Relaxed point defects in Ge3Sn7O20 (P2/c)

Each is one defect in a periodic cell, named by the atoms that it adds and removes. Nearby atoms may have rearranged, and its site needn't be the most stable one. Unless it was free, the lattice is the bulk crystal's, which may come from another functional.

O in place of one Sn atom (Ge24O161Sn55, charge -1, atomic moments summing to 0.9 μB), loosely relaxed in r2SCAN:
240
Lattice="0 11.2015 0 -0.0405 5.6007 -10.1642 -23.1651 0 -0.0922" pbc="T T T"
O -19.556 7.805 -10.177
O -19.817 16.207 -10.088
O -19.63 10.592 -9.966
O -19.86 13.404 -9.983
O -15.332 7.848 -9.91
O -15.307 13.449 -9.922
O -10.52 7.841 -9.811
O -5.958 7.831 -9.773
O -10.316 10.646 -9.83
O -1 10.606 -9.803
O -10.514 13.437 -9.81
O -5.958 13.432 -9.774
O -1.036 16.238 -9.817
O -10.316 16.251 -9.832
O -18.521 6.89 -9.732
O -15.127 10.509 -9.702
O -15.134 16.114 -9.736
O -1.185 7.696 -9.611
O -5.787 10.497 -9.591
O -1.191 13.28 -9.61
O -5.789 16.098 -9.591
Sn -20.947 9.372 -9.052
Sn -18.525 12.171 -9.085
Sn -20.949 14.963 -9.059
Ge -23.182 6.427 -8.998
Ge -16.307 9.243 -8.955
Ge -23.187 12.025 -8.983
Ge -16.3 14.842 -8.989
Sn -14.093 6.574 -8.913
Sn -9.197 6.578 -8.948
Ge -6.948 9.236 -8.863
Sn -11.647 9.399 -8.927
Sn -14.086 12.179 -8.893
Sn -9.194 12.173 -8.948
Ge -6.949 14.837 -8.863
Sn -11.634 14.993 -8.928
Sn -4.703 6.561 -8.777
Sn -2.258 9.361 -8.793
Sn -4.701 12.165 -8.78
Sn -2.251 14.963 -8.794
O -17.384 4.86 -8.333
O -21.99 7.688 -8.33
O -17.422 10.566 -8.273
O -22.041 13.282 -8.26
O -8.105 4.903 -8.139
O -22.253 5.004 -8.099
O -12.727 7.822 -8.069
O -8.104 10.503 -8.137
O -22.208 10.624 -8.082
O -17.253 13.393 -8.1
O -12.722 13.428 -8.06
O -12.931 5.056 -8.03
O -17.268 7.994 -7.983
O -12.912 10.676 -8.001
O -7.934 13.436 -7.95
O -3.585 5.026 -7.904
O -7.935 7.836 -7.95
O -3.379 7.832 -7.904
O -3.586 10.628 -7.905
O -3.377 13.434 -7.904
O -19.773 6.073 -7.496
O -19.852 8.961 -7.434
O -15.221 8.995 -7.351
O -19.646 11.726 -7.441
O -19.818 14.51 -7.442
O -15.249 14.531 -7.379
O -10.305 6.166 -7.288
O -1.014 6.168 -7.264
O -10.509 8.979 -7.27
O -1.021 11.745 -7.26
O -10.301 11.768 -7.284
O -10.507 14.579 -7.266
O -15.114 6.315 -7.173
O -5.947 8.961 -7.234
O -15.123 11.91 -7.154
O -5.947 14.562 -7.233
O -5.781 6.292 -7.05
O -1.176 9.083 -7.079
O -5.78 11.895 -7.052
O -1.187 14.693 -7.067
Sn -18.51 4.758 -6.721
Sn -20.897 7.358 -6.584
Sn -18.496 10.2 -6.574
Ge -16.29 7.596 -6.477
Sn -20.927 13.018 -6.546
Ge -16.306 13.189 -6.463
Sn -14.069 4.643 -6.382
Sn -9.179 4.634 -6.407
Ge -23.179 4.757 -6.447
Sn -11.63 7.426 -6.391
Sn -9.181 10.232 -6.405
Ge -23.175 10.342 -6.445
Sn -11.63 13.023 -6.386
Sn -2.246 7.424 -6.252
Ge -6.934 7.559 -6.322
Sn -14.052 10.268 -6.341
Sn -2.247 13.024 -6.252
Ge -6.936 13.16 -6.322
Sn -4.687 4.62 -6.235
Sn -4.693 10.226 -6.237
O -22.031 9.062 -5.752
O -22.023 3.486 -5.736
O -17.426 6.331 -5.746
O -17.434 11.901 -5.734
O -17.28 3.408 -5.594
O -8.094 6.297 -5.595
O -8.094 11.897 -5.594
O -12.723 3.391 -5.519
O -22.209 6.154 -5.539
O -12.918 6.161 -5.48
O -17.255 9.008 -5.504
O -12.714 8.995 -5.509
O -22.188 11.744 -5.549
O -7.923 3.363 -5.411
O -3.365 3.351 -5.354
O -3.58 6.16 -5.366
O -7.923 8.964 -5.411
O -3.366 8.957 -5.365
O -12.925 11.778 -5.447
O -3.578 11.76 -5.363
O -19.577 5.018 -4.919
O -19.83 7.824 -4.902
O -19.602 10.611 -4.903
O -19.841 13.399 -4.873
O -15.284 7.861 -4.826
O -15.304 13.453 -4.825
O -10.293 5.044 -4.747
O -1.01 5.021 -4.713
O -10.503 7.835 -4.725
O -5.939 7.83 -4.689
O -10.296 10.648 -4.746
O -1.003 10.619 -4.72
O -10.505 13.436 -4.721
O -5.939 13.431 -4.689
O -15.119 4.922 -4.65
O -15.127 10.532 -4.603
O -5.767 4.896 -4.508
O -1.182 7.687 -4.524
O -5.769 10.499 -4.509
O -1.172 13.286 -4.532
Ge -16.307 3.662 -3.974
Sn -20.899 3.782 -4.045
Sn -18.502 6.554 -4.037
Sn -20.939 9.345 -4.046
Sn -18.487 12.148 -4.014
Sn -11.626 3.798 -3.85
Ge -23.171 6.42 -3.908
Sn -9.175 6.576 -3.868
Ge -16.287 9.25 -3.895
Ge -23.168 12.02 -3.915
Sn -9.175 12.178 -3.866
Ge -6.929 3.636 -3.781
Sn -14.06 6.585 -3.837
Ge -6.928 9.236 -3.781
Sn -11.622 9.4 -3.841
Sn -14.083 12.192 -3.802
Sn -2.227 3.752 -3.7
Sn -4.682 6.558 -3.696
Sn -2.24 9.357 -3.709
Sn -4.681 12.165 -3.694
O -22.032 2.098 -3.21
O -17.413 4.924 -3.196
O -22.029 7.685 -3.192
O -8.084 4.903 -3.055
O -17.427 10.517 -3.113
O -8.084 10.504 -3.056
O -12.725 2.235 -2.967
O -17.272 2.266 -3.005
O -22.171 5.008 -3.002
O -17.268 7.834 -3.01
O -12.716 7.837 -2.971
O -22.173 10.617 -3.01
O -7.916 2.236 -2.866
O -12.911 5.069 -2.937
O -7.916 7.836 -2.867
O -12.932 10.666 -2.927
O -3.347 2.226 -2.813
O -3.56 5.022 -2.819
O -3.36 7.826 -2.817
O -3.568 10.625 -2.821
O -19.826 3.353 -2.366
O -19.628 6.15 -2.366
O -19.841 8.925 -2.386
O -19.628 11.725 -2.393
O -15.247 3.399 -2.331
O -15.271 8.964 -2.292
O -10.494 3.381 -2.19
O -5.924 3.358 -2.153
O -0.984 6.138 -2.171
O -10.285 6.166 -2.206
O -10.49 8.983 -2.186
O -5.927 8.96 -2.152
O -0.999 11.736 -2.19
O -10.29 11.766 -2.207
O -15.115 6.31 -2.098
O -15.183 11.925 -2.06
O -1.129 3.47 -1.979
O -5.758 6.291 -1.967
O -1.16 9.079 -1.995
O -5.76 11.893 -1.968
Sn -20.935 1.775 -1.533
Sn -18.505 4.641 -1.49
Sn -20.941 7.427 -1.472
Ge -16.237 2.1 -1.387
Ge -23.128 4.735 -1.364
Ge -16.281 7.572 -1.38
Sn -18.576 10.179 -1.429
Ge -23.154 10.337 -1.37
Sn -11.608 1.828 -1.305
Sn -9.161 4.632 -1.325
Sn -14.042 4.666 -1.282
Sn -11.606 7.423 -1.306
Sn -14.048 10.235 -1.279
Sn -9.159 10.236 -1.324
Sn -2.216 1.807 -1.164
Ge -6.915 1.959 -1.24
Sn -4.669 4.62 -1.154
Sn -2.22 7.414 -1.172
Ge -6.916 7.558 -1.241
Sn -4.67 10.219 -1.153
O -17.436 6.309 -0.663
O -17.63 0.865 -0.634
O -21.928 3.444 -0.628
O -22.037 9.06 -0.633
O -22.191 0.57 -0.488
O -8.075 0.698 -0.513
O -17.191 3.461 -0.497
O -22.153 6.127 -0.457
O -8.073 6.296 -0.513
O -17.244 8.976 -0.491
O -12.919 0.577 -0.408
O -12.706 3.396 -0.437
O -12.907 6.175 -0.388
O -12.692 8.991 -0.437
O -3.56 0.557 -0.281
O -7.901 3.365 -0.33
O -3.336 3.352 -0.287
O -3.551 6.153 -0.279
O -7.902 8.965 -0.33
O -3.34 8.95 -0.282

Ge in place of one O atom (Ge25O159Sn56, charge +2), relaxed in r2SCAN:
240
Lattice="0 11.2015 0 -0.0405 5.6007 -10.1642 -23.1651 0 -0.0922" pbc="T T T"
O -19.872 7.839 -9.967
O -19.865 13.449 -9.973
O -15.324 7.847 -9.884
O -19.679 10.641 -9.936
O -10.289 10.658 -9.874
O -15.306 13.448 -9.911
O -19.653 16.23 -9.939
O -10.281 16.236 -9.851
O -10.542 7.815 -9.787
O -5.955 7.819 -9.789
O -1.041 10.637 -9.798
O -10.507 13.403 -9.822
O -5.95 13.395 -9.79
O -1.039 16.236 -9.798
O -15.13 10.508 -9.722
O -1.198 7.697 -9.611
O -5.787 10.505 -9.624
O -1.203 13.297 -9.609
O -15.083 16.085 -9.643
O -5.75 16.087 -9.635
Sn -18.559 6.576 -9.074
Sn -21.002 9.355 -9.078
Sn -18.554 12.182 -9.094
Sn -11.632 14.949 -9.072
Sn -20.99 14.964 -9.079
Sn -9.122 6.605 -9.029
Ge -16.325 9.269 -8.995
Sn -11.654 9.445 -9.002
Sn -9.126 12.165 -8.99
Ge -16.333 14.833 -9.004
Ge -0.044 6.428 -8.889
Sn -14.073 6.607 -8.905
Ge -6.917 9.241 -8.886
Ge -0.044 12.032 -8.89
Sn -14.071 12.179 -8.921
Ge -6.87 14.809 -8.921
Sn -4.682 6.561 -8.8
Sn -2.256 9.355 -8.797
Sn -4.668 12.153 -8.795
Sn -2.261 14.961 -8.798
O -7.998 4.919 -8.26
O -22.06 7.693 -8.256
O -17.466 10.531 -8.268
O -22.058 13.301 -8.263
O -17.436 4.913 -8.243
O -8.088 10.516 -8.162
O -22.216 5.034 -8.074
O -17.313 7.861 -8.083
O -12.753 7.896 -8.081
O -22.218 10.636 -8.075
O -17.297 13.435 -8.09
O -12.693 13.456 -8.052
O -7.921 7.86 -7.963
O -12.911 10.693 -7.988
O -12.84 5.028 -7.928
O -3.586 5.03 -7.919
O -3.386 7.837 -7.905
O -3.581 10.627 -7.92
O -3.392 13.444 -7.901
O -7.96 13.485 -7.947
O -19.653 6.165 -7.415
O -19.871 8.956 -7.432
O -15.329 9.007 -7.37
O -19.659 11.782 -7.426
O -15.317 14.544 -7.367
O -19.863 14.56 -7.428
O -10.096 6.18 -7.3
O -1.033 6.153 -7.259
O -5.924 8.984 -7.259
O -10.511 9.075 -7.312
O -10.249 11.848 -7.309
O -1.033 11.756 -7.261
O -15.142 6.39 -7.181
O -15.146 11.921 -7.193
O -5.955 14.575 -7.237
O -10.618 14.888 -7.178
O -5.782 6.296 -7.077
O -1.188 9.094 -7.072
O -5.78 11.884 -7.087
O -1.189 14.696 -7.074
Sn -18.58 10.246 -6.563
Sn -18.56 4.629 -6.541
Sn -8.828 4.669 -6.482
Sn -20.978 7.431 -6.533
Sn -20.984 13.039 -6.538
Ge -11.632 5.175 -6.411
Ge -16.372 7.641 -6.443
Sn -11.613 7.653 -6.378
Sn -14.112 10.282 -6.364
Sn -9.135 10.268 -6.416
Ge -0.032 10.362 -6.35
Sn -11.616 12.987 -6.401
Ge -16.343 13.14 -6.447
Sn -4.664 4.627 -6.251
Ge -0.033 4.761 -6.35
Sn -2.249 7.432 -6.258
Ge -6.876 7.603 -6.348
Sn -2.244 13.037 -6.257
Ge -6.89 13.137 -6.34
Sn -14.455 4.707 -6.226
Sn -4.662 10.23 -6.247
O -22.048 3.494 -5.718
O -17.447 6.299 -5.722
O -22.049 9.091 -5.72
O -17.465 11.878 -5.714
O -17.318 3.338 -5.553
O -12.618 3.733 -5.571
O -8.018 6.32 -5.577
O -8.081 11.906 -5.603
O -22.21 6.157 -5.537
O -17.343 9.006 -5.545
O -12.749 9.058 -5.456
O -22.212 11.762 -5.54
O -12.972 11.852 -5.477
O -7.911 3.311 -5.398
O -3.371 3.353 -5.363
O -3.582 6.166 -5.382
O -7.905 8.974 -5.436
O -3.368 8.953 -5.365
O -3.576 11.77 -5.388
O -19.65 5.032 -4.876
O -10.318 5.012 -4.901
O -19.855 7.826 -4.877
O -15.347 7.919 -4.86
O -19.671 10.631 -4.884
O -19.856 13.434 -4.881
O -10.315 10.688 -4.786
O -15.299 13.452 -4.832
O -1.021 5.037 -4.718
O -10.438 7.911 -4.71
O -5.916 7.852 -4.71
O -1.019 10.637 -4.718
O -10.524 13.448 -4.747
O -5.919 13.429 -4.707
O -15.146 10.54 -4.621
O -15.328 4.852 -4.471
O -5.775 4.903 -4.54
O -1.181 7.694 -4.531
O -5.763 10.52 -4.538
O -1.182 13.298 -4.527
Sn -20.969 3.759 -3.993
Sn -18.541 6.554 -3.985
Sn -20.973 9.351 -3.995
Sn -18.574 12.136 -3.999
Sn -14.024 6.576 -3.937
Sn -9.136 6.61 -3.886
Ge -16.32 9.25 -3.909
Sn -9.15 12.179 -3.872
Ge -16.415 3.557 -3.844
Ge -6.88 3.629 -3.785
Ge -0.022 6.429 -3.809
Ge -6.893 9.255 -3.805
Sn -11.583 9.441 -3.777
Ge -0.022 12.031 -3.81
Sn -14.106 12.171 -3.792
Sn -11.556 3.736 -3.723
Sn -2.238 3.761 -3.713
Sn -4.665 6.573 -3.716
Sn -2.231 9.356 -3.717
Sn -4.654 12.17 -3.715
O -22.04 2.095 -3.178
O -22.046 7.7 -3.175
O -17.453 10.503 -3.168
O -17.522 4.863 -3.139
O -8.123 4.88 -3.135
O -8.085 10.5 -3.093
O -17.305 2.165 -2.972
O -12.703 2.198 -2.975
O -22.2 5.032 -2.995
O -17.277 7.82 -3.001
O -12.663 7.824 -3
O -22.197 10.633 -2.995
O -7.898 2.24 -2.887
O -12.871 5.018 -2.938
O -7.897 7.852 -2.89
O -3.554 10.635 -2.851
O -12.927 10.67 -2.908
O -3.367 2.246 -2.818
O -3.572 5.031 -2.846
O -3.366 7.843 -2.821
O -19.853 3.346 -2.338
O -15.315 3.313 -2.256
O -10.286 6.094 -2.288
O -19.656 6.163 -2.323
O -19.84 8.956 -2.344
O -15.294 8.962 -2.293
O -19.642 11.75 -2.317
O -5.926 3.379 -2.159
O -1.014 6.153 -2.179
O -5.914 8.973 -2.174
O -10.293 11.723 -2.234
O -1.008 11.757 -2.176
O -10.418 3.302 -2.145
O -15.062 6.324 -2.127
O -10.461 8.95 -2.15
O -1.17 3.497 -1.988
O -5.765 6.283 -2.008
O -1.167 9.096 -1.989
O -15.116 11.891 -2.04
O -5.747 11.894 -2.001
Sn -20.964 1.827 -1.454
Sn -20.964 7.437 -1.454
Sn -18.566 4.625 -1.428
Ge -16.269 7.541 -1.392
Sn -18.533 10.219 -1.446
Sn -11.603 1.753 -1.282
Ge -16.297 1.95 -1.323
Ge -6.875 1.955 -1.267
Sn -14.076 4.637 -1.321
Sn -9.101 4.62 -1.349
Ge -0.014 4.762 -1.268
Sn -11.591 7.346 -1.349
Ge -6.881 7.559 -1.281
Sn -14.081 10.212 -1.275
Sn -9.109 10.21 -1.348
Ge -0.012 10.363 -1.269
Sn -2.226 1.834 -1.174
Sn -4.646 4.63 -1.172
Sn -2.225 7.434 -1.175
Sn -4.634 10.229 -1.188
O -17.42 0.672 -0.61
O -8.055 0.688 -0.576
O -22.032 3.492 -0.637
O -17.42 6.289 -0.644
O -8.062 6.294 -0.571
O -22.026 9.096 -0.637
O -22.186 0.554 -0.45
O -12.71 3.358 -0.481
O -22.191 6.16 -0.454
O -12.732 8.92 -0.484
O -17.244 8.971 -0.467
O -17.277 3.365 -0.444
O -12.873 6.115 -0.383
O -7.879 8.935 -0.352
O -12.879 0.492 -0.34
O -3.548 0.563 -0.302
O -7.898 3.338 -0.337
O -3.354 3.353 -0.281
O -3.556 6.163 -0.306
O -3.351 8.949 -0.285

Ge in place of one O atom (Ge25O159Sn56, charge +4), relaxed in r2SCAN:
240
Lattice="0 11.2015 0 -0.0405 5.6007 -10.1642 -23.1651 0 -0.0922" pbc="T T T"
O -19.861 7.843 -9.979
O -19.672 10.617 -9.952
O -19.866 13.443 -9.982
O -15.305 7.846 -9.909
O -10.298 10.675 -9.886
O -15.339 13.437 -9.925
O -19.64 16.219 -9.931
O -10.543 7.817 -9.783
O -5.972 7.813 -9.777
O -1.036 10.634 -9.798
O -10.516 13.399 -9.817
O -5.972 13.398 -9.774
O -10.311 16.244 -9.843
O -1.033 16.233 -9.797
O -15.128 10.49 -9.694
O -1.195 7.698 -9.611
O -5.793 10.507 -9.623
O -1.201 13.299 -9.609
O -15.093 16.082 -9.645
O -5.774 16.096 -9.628
Sn -18.567 6.576 -9.083
Sn -21.006 9.351 -9.077
Sn -18.603 12.149 -9.08
Sn -11.637 14.936 -9.079
Sn -21.004 14.956 -9.085
Sn -9.134 6.606 -9.009
Ge -16.323 9.243 -8.987
Sn -11.627 9.451 -8.995
Sn -9.105 12.172 -8.995
Ge -16.373 14.823 -9.043
Ge -0.047 6.426 -8.891
Sn -14.074 6.609 -8.899
Ge -6.914 9.241 -8.885
Ge -0.047 12.03 -8.892
Sn -14.082 12.183 -8.925
Ge -6.885 14.823 -8.911
Sn -4.684 6.565 -8.79
Sn -2.259 9.357 -8.794
Sn -4.669 12.157 -8.794
Sn -2.264 14.962 -8.795
O -22.05 7.691 -8.265
O -22.05 13.294 -8.267
O -17.41 4.912 -8.239
O -8.049 4.936 -8.244
O -17.46 10.493 -8.247
O -8.089 10.521 -8.169
O -22.207 5.038 -8.072
O -17.254 7.803 -8.086
O -12.73 7.875 -8.078
O -22.211 10.637 -8.074
O -17.337 13.419 -8.105
O -12.913 10.691 -8.002
O -12.705 13.456 -8.037
O -12.878 4.996 -7.889
O -3.593 5.031 -7.915
O -3.39 7.842 -7.899
O -7.948 7.863 -7.946
O -3.585 10.63 -7.917
O -3.398 13.45 -7.895
O -7.984 13.509 -7.934
O -15.309 14.42 -7.487
O -19.635 6.169 -7.411
O -19.843 8.933 -7.444
O -15.285 8.939 -7.365
O -19.655 11.755 -7.397
O -19.853 14.546 -7.443
O -10.218 6.188 -7.272
O -1.026 6.156 -7.257
O -5.943 8.988 -7.251
O -10.503 9.092 -7.306
O -10.241 11.841 -7.325
O -1.025 11.76 -7.258
O -15.164 11.886 -7.199
O -5.982 14.598 -7.223
O -10.651 14.89 -7.162
O -15.018 6.321 -7.084
O -5.797 6.296 -7.072
O -1.185 9.094 -7.072
O -5.788 11.893 -7.086
O -1.185 14.695 -7.074
Sn -18.574 4.622 -6.556
Sn -8.843 4.646 -6.462
Sn -20.987 7.428 -6.54
Sn -18.572 10.211 -6.539
Sn -20.99 13.035 -6.538
Ge -16.371 13.11 -6.487
Sn -14.453 4.504 -6.351
Ge -0.035 4.76 -6.352
Ge -11.654 5.168 -6.393
Ge -16.325 7.586 -6.44
Sn -11.609 7.692 -6.373
Sn -14.107 10.275 -6.376
Sn -9.108 10.276 -6.416
Ge -0.035 10.363 -6.352
Sn -11.595 12.953 -6.406
Sn -2.249 7.434 -6.255
Ge -6.883 7.6 -6.342
Sn -2.247 13.037 -6.255
Ge -6.884 13.146 -6.332
Sn -4.664 4.631 -6.242
Sn -4.663 10.232 -6.244
O -22.035 3.495 -5.725
O -17.411 6.288 -5.719
O -22.035 9.095 -5.732
O -17.449 11.886 -5.697
O -17.198 3.42 -5.596
O -12.68 3.763 -5.56
O -8.067 6.321 -5.592
O -8.086 11.917 -5.601
O -22.196 6.149 -5.533
O -17.258 8.982 -5.534
O -22.197 11.754 -5.533
O -12.985 11.86 -5.486
O -7.933 3.299 -5.373
O -3.373 3.354 -5.359
O -3.586 6.17 -5.378
O -7.922 8.965 -5.423
O -3.373 8.953 -5.36
O -12.747 9.081 -5.449
O -3.58 11.771 -5.383
O -19.62 5.024 -4.874
O -10.379 5.027 -4.907
O -19.833 7.845 -4.903
O -19.633 10.619 -4.863
O -19.819 13.458 -4.907
O -15.213 13.549 -4.888
O -15.241 7.867 -4.847
O -10.322 10.716 -4.805
O -1.014 5.034 -4.717
O -5.939 7.844 -4.7
O -10.459 7.909 -4.702
O -1.012 10.635 -4.717
O -5.928 13.433 -4.697
O -10.56 13.469 -4.74
O -15.136 5.001 -4.568
O -15.138 10.538 -4.623
O -5.79 4.912 -4.538
O -1.175 7.698 -4.531
O -5.773 10.523 -4.537
O -1.178 13.3 -4.528
Sn -20.972 3.763 -3.999
Sn -18.547 6.569 -4.009
Sn -20.983 9.353 -4
Sn -18.573 12.161 -3.993
Ge -16.331 3.62 -3.88
Sn -9.126 6.626 -3.875
Ge -16.309 9.266 -3.896
Sn -9.147 12.196 -3.871
Ge -6.876 3.634 -3.774
Ge -0.025 6.428 -3.812
Ge -6.896 9.261 -3.8
Sn -11.568 9.474 -3.788
Ge -0.024 12.032 -3.811
Sn -14.097 12.187 -3.8
Sn -11.577 3.764 -3.702
Sn -2.239 3.762 -3.711
Sn -4.665 6.577 -3.71
Sn -14.176 6.655 -3.671
Sn -2.235 9.36 -3.715
Sn -4.655 12.171 -3.708
O -22.021 2.095 -3.193
O -17.434 4.893 -3.172
O -22.028 7.693 -3.188
O -17.436 10.51 -3.157
O -8.143 4.884 -3.142
O -8.106 10.502 -3.095
O -17.241 2.189 -3.033
O -12.721 2.228 -2.96
O -22.187 5.038 -2.992
O -12.947 5.083 -2.99
O -17.237 7.805 -3.026
O -12.666 7.791 -3.041
O -22.188 10.639 -2.994
O -7.917 2.254 -2.871
O -7.915 7.87 -2.872
O -12.931 10.673 -2.91
O -3.371 2.249 -2.814
O -3.577 5.032 -2.845
O -3.368 7.847 -2.817
O -3.559 10.637 -2.843
O -19.819 3.339 -2.362
O -19.824 8.94 -2.364
O -15.275 3.334 -2.302
O -10.317 6.08 -2.308
O -19.625 6.16 -2.34
O -15.253 8.911 -2.308
O -19.64 11.77 -2.323
O -1.007 6.157 -2.179
O -5.928 8.983 -2.162
O -10.312 11.715 -2.248
O -1.001 11.763 -2.175
O -10.444 3.321 -2.134
O -5.941 3.385 -2.146
O -10.493 8.956 -2.146
O -15.113 11.898 -2.058
O -1.165 3.495 -1.989
O -15.161 6.257 -2.007
O -5.772 6.288 -2.005
O -1.164 9.097 -1.991
O -5.762 11.894 -1.997
Sn -20.977 1.84 -1.455
Sn -18.549 4.622 -1.455
Sn -20.965 7.427 -1.462
Sn -18.568 10.235 -1.462
Ge -16.306 1.951 -1.354
Ge -16.338 7.549 -1.354
Sn -11.593 1.744 -1.28
Ge -6.881 1.953 -1.257
Sn -14.066 4.59 -1.27
Sn -9.091 4.619 -1.347
Ge -0.017 4.764 -1.269
Sn -11.574 7.342 -1.345
Ge -6.875 7.567 -1.273
Sn -14.084 10.221 -1.275
Sn -9.11 10.215 -1.343
Ge -0.013 10.364 -1.271
Sn -2.229 1.834 -1.171
Sn -4.644 4.632 -1.168
Sn -2.225 7.437 -1.174
Sn -4.638 10.233 -1.177
O -22.015 9.096 -0.652
O -17.421 0.681 -0.627
O -8.082 0.692 -0.569
O -22.02 3.496 -0.646
O -17.454 6.286 -0.626
O -8.076 6.302 -0.584
O -17.247 3.371 -0.47
O -12.695 3.352 -0.471
O -22.184 6.155 -0.455
O -12.75 8.902 -0.49
O -17.258 8.99 -0.499
O -22.177 0.55 -0.45
O -12.898 6.122 -0.409
O -12.878 0.485 -0.33
O -3.557 0.566 -0.295
O -7.911 3.335 -0.326
O -3.356 3.352 -0.277
O -3.558 6.167 -0.304
O -7.901 8.937 -0.337
O -3.357 8.95 -0.279
